Relaxed crystal structures

LiSmMo2O8 (P2/c), relaxed in r2SCAN:
{"group": "P2/c", "cell": {"a": 5.003, "b": 5.879, "c": 10.9, "beta": 111.61}, "sites": [["Li", "2e", 0, 0.2801, 0.25], ["Sm", "2f", 0.5, 0.7826, 0.25], ["Mo", "4g", 0.2642, 0.3133, 0.0263], ["O", "4g", 0.1258, 0.3952, 0.5948], ["O", "4g", 0.212, 0.1271, 0.1414], ["O", "4g", 0.3026, 0.1306, 0.9058], ["O", "4g", 0.3785, 0.4249, 0.3798]]}

LiSmMo2O8 (I-4), relaxed in r2SCAN:
{"group": "I-4", "cell": {"a": 5.198, "c": 11.212}, "sites": [["Li", "2d", 0, 0.5, 0.75], ["Sm", "2b", 0, 0, 0.5], ["Mo", "2a", 0, 0, 0], ["Mo", "2c", 0, 0.5, 0.25], ["O", "8g", 0.2454, 0.1536, 0.0845], ["O", "8g", 0.7593, 0.3478, 0.1625]]}
